Relaxed structures: P-6m2 WC(11-20) on C2/m NbAs2(10-1)

6 cells of WC(11-20) on 3 of NbAs2(10-1), with [0001] along [101]; the film is strained by +3.1% and +1.5% in the plane and −1.3% along its normal. The learned potential PET-MAD placed the film on the substrate, for up to three pairs of terminations. DFT then relaxed up to 6 Å on each side of the interface, with the rest of the substrate held and the rest of the film rigid, and the same atoms of each slab alone.

The interface (48 As, 48 C, 24 Nb and 48 W atoms), relaxed in r2SCAN+rVV10:
168
Lattice="0 8.7606 0 -10.2135 0 0 0 0 38.4" pbc="T T F"
As -10.212 8.428 6.651
As -6.808 8.428 6.651
As -3.403 8.428 6.651
As -6.809 3.318 7.133
As -3.405 3.318 7.133
As 0 3.318 7.133
Nb -8.516 1.438 7.799
Nb -5.111 1.438 7.799
Nb -1.707 1.438 7.799
Nb -8.512 7.22 8.321
Nb -5.108 7.22 8.321
Nb -1.703 7.22 8.321
As -10.211 5.174 8.678
As -6.807 5.174 8.678
As -3.403 5.174 8.678
As -6.811 0.16 9.512
As -3.407 0.16 9.512
As -0.002 0.16 9.512
As -8.513 2.635 10.175
As -5.109 2.635 10.175
As -1.704 2.635 10.175
As -8.513 6.361 10.825
As -5.109 6.361 10.825
As -1.704 6.361 10.825
Nb -6.811 4.376 11.315
Nb -3.407 4.376 11.315
Nb -0.002 4.376 11.315
Nb -6.809 1.377 11.902
Nb -3.405 1.377 11.902
Nb 0 1.377 11.902
As -8.511 8.159 12.433
As -5.107 8.159 12.433
As -1.702 8.159 12.433
As -8.511 3.121 13.078
As -5.107 3.121 13.078
As -1.702 3.121 13.078
As -6.809 5.562 13.795
As -3.405 5.562 13.795
As 0 5.562 13.795
As -6.809 0.524 14.44
As -3.405 0.524 14.44
As 0 0.524 14.44
Nb -8.511 7.306 14.971
Nb -5.107 7.306 14.971
Nb -1.702 7.306 14.971
Nb -8.501 4.335 15.542
Nb -1.711 4.343 15.502
Nb -5.102 4.334 15.577
As -3.421 2.355 16.024
As -0.01 2.369 15.961
As -6.787 2.358 16.076
As -6.808 6.082 16.727
As -0.004 6.107 16.703
As -3.401 6.079 16.761
As -8.505 8.521 17.38
As -1.732 8.457 17.389
As -5.093 8.479 17.49
As -1.726 3.448 17.983
As -8.46 3.506 18.105
As -5.109 3.572 18.279
Nb -10.204 1.518 18.393
Nb -3.445 1.49 18.5
Nb -6.77 1.542 18.597
Nb -6.823 7.326 19.216
Nb -0.028 7.305 19.183
Nb -3.363 7.198 19.399
As -1.569 5.271 19.548
As -8.48 5.394 19.613
As -1.642 0.531 20.026
As -5.193 5.38 20.085
As -8.571 0.456 20.15
As -5.12 0.519 20.559
W -7.077 2.175 21.937
W -7.16 5.149 21.859
C -3.687 0.743 22.019
W -2.104 2.205 21.96
C -3.538 3.643 22.048
W -2.038 5.122 21.967
C -3.565 6.612 21.952
W -2.037 7.981 22.041
W -7.061 8.058 22.013
C -8.623 0.724 22.081
C -8.593 3.618 22.097
C -8.625 6.599 22.144
C -1.14 0.744 23.322
W -9.639 2.216 23.288
W -4.548 2.217 23.335
C -6.225 3.675 23.282
C -1.129 3.651 23.31
W -9.637 5.102 23.325
W -4.543 5.119 23.27
C -6.212 6.569 23.321
W -9.637 8.011 23.313
C -6.216 0.752 23.384
C -1.122 6.546 23.357
W -4.539 8.034 23.354
C -8.785 0.737 24.765
C -3.685 0.74 24.787
W -7.097 2.198 24.782
W -1.978 2.196 24.776
C -8.8 3.662 24.772
C -3.69 3.667 24.768
W -7.096 5.117 24.763
W -1.987 5.108 24.797
C -8.792 6.561 24.785
C -3.687 6.568 24.763
W -7.098 8.038 24.802
W -1.98 8.033 24.799
C -6.239 0.741 26.221
C -1.125 0.739 26.217
W -9.646 2.196 26.199
W -4.542 2.198 26.207
C -1.128 3.648 26.216
C -6.24 3.662 26.207
W -9.649 5.113 26.208
W -4.542 5.117 26.194
C -6.239 6.571 26.213
C -1.129 6.576 26.223
W -9.647 8.035 26.205
W -4.539 8.034 26.209
C -8.796 0.735 27.648
C -3.689 0.735 27.648
C -8.796 3.655 27.648
C -3.689 3.655 27.648
C -8.796 6.576 27.648
C -3.689 6.576 27.648
W -7.093 2.196 27.654
W -1.986 2.196 27.654
W -7.093 5.116 27.654
W -1.986 5.116 27.654
W -7.093 8.036 27.654
W -1.986 8.036 27.654
C -6.239 0.734 29.076
C -1.132 0.734 29.076
W -9.632 2.195 29.073
W -4.526 2.195 29.073
C -6.239 3.654 29.076
C -1.132 3.654 29.076
W -9.632 5.115 29.073
W -4.526 5.115 29.073
C -6.239 6.574 29.076
C -1.132 6.574 29.076
W -9.632 8.035 29.073
W -4.526 8.035 29.073
C -8.767 0.733 30.533
C -3.66 0.733 30.533
C -8.767 3.653 30.533
C -3.66 3.653 30.533
C -8.767 6.574 30.533
C -3.66 6.574 30.533
W -7.087 2.196 30.565
W -1.981 2.196 30.565
W -7.087 5.116 30.565
W -1.981 5.116 30.565
W -7.087 8.036 30.565
W -1.981 8.036 30.565
C -6.097 0.732 31.815
C -0.991 0.732 31.815
W -9.766 2.192 31.809
W -4.659 2.192 31.809
C -6.097 3.652 31.815
C -0.991 3.652 31.815
W -9.766 5.113 31.809
W -4.659 5.113 31.809
C -6.097 6.572 31.815
C -0.991 6.572 31.815
W -9.766 8.033 31.809
W -4.659 8.033 31.809

The strained slab of P-6m2 WC(11-20) alone (48 C and 48 W atoms), relaxed in r2SCAN+rVV10:
96
Lattice="0 8.7606 0 -10.2135 0 0 0 0 23.04" pbc="T T F"
W -7.149 2.209 6.624
W -2.043 2.209 6.624
W -7.149 5.129 6.624
W -2.043 5.129 6.624
W -7.149 8.049 6.624
W -2.043 8.049 6.624
C -8.587 0.749 6.658
C -3.48 0.749 6.658
C -8.587 3.669 6.658
C -3.48 3.669 6.658
C -8.587 6.589 6.658
C -3.48 6.589 6.658
C -6.157 0.749 7.912
C -1.051 0.749 7.911
W -9.589 2.209 7.911
W -4.482 2.209 7.911
C -6.158 3.669 7.912
C -1.051 3.669 7.911
W -9.589 5.129 7.911
W -4.482 5.129 7.911
C -6.157 6.589 7.912
C -1.051 6.589 7.912
W -9.589 8.05 7.911
W -4.482 8.05 7.911
C -8.736 0.749 9.371
C -3.629 0.749 9.371
W -7.031 2.209 9.374
W -1.924 2.209 9.374
C -8.736 3.669 9.371
C -3.629 3.669 9.371
W -7.031 5.129 9.374
W -1.924 5.129 9.374
C -8.736 6.589 9.371
C -3.629 6.589 9.371
W -7.031 8.05 9.374
W -1.924 8.05 9.374
C -6.18 0.749 10.81
C -1.073 0.749 10.81
W -9.593 2.209 10.795
W -4.487 2.209 10.795
C -6.18 3.669 10.81
C -1.073 3.669 10.81
W -9.593 5.129 10.795
W -4.487 5.129 10.795
C -6.18 6.59 10.81
C -1.073 6.59 10.81
W -9.593 8.05 10.795
W -4.487 8.05 10.795
C -8.74 0.749 12.241
C -3.634 0.749 12.241
W -7.038 2.209 12.248
W -1.931 2.209 12.248
C -8.74 3.669 12.241
C -3.634 3.669 12.241
W -7.038 5.13 12.248
W -1.931 5.13 12.248
C -8.74 6.589 12.241
C -3.634 6.589 12.241
W -7.038 8.05 12.248
W -1.931 8.05 12.248
C -6.184 0.747 13.67
C -1.077 0.747 13.67
W -9.577 2.208 13.667
W -4.47 2.208 13.667
C -6.184 3.667 13.67
C -1.077 3.667 13.67
W -9.577 5.129 13.667
W -4.47 5.129 13.667
C -6.184 6.588 13.67
C -1.077 6.588 13.67
W -9.577 8.049 13.667
W -4.47 8.049 13.667
C -8.711 0.747 15.127
C -3.605 0.747 15.127
C -8.711 3.667 15.127
C -3.605 3.667 15.127
C -8.711 6.587 15.127
C -3.605 6.587 15.127
W -7.032 2.209 15.159
W -1.925 2.209 15.159
W -7.032 5.13 15.159
W -1.925 5.13 15.159
W -7.032 8.05 15.159
W -1.925 8.05 15.159
C -6.042 0.745 16.408
C -0.936 0.745 16.408
W -9.711 2.206 16.403
W -4.604 2.206 16.403
C -6.042 3.665 16.408
C -0.936 3.665 16.408
W -9.711 5.126 16.403
W -4.604 5.126 16.403
C -6.042 6.585 16.408
C -0.936 6.585 16.408
W -9.711 8.046 16.403
W -4.604 8.046 16.403
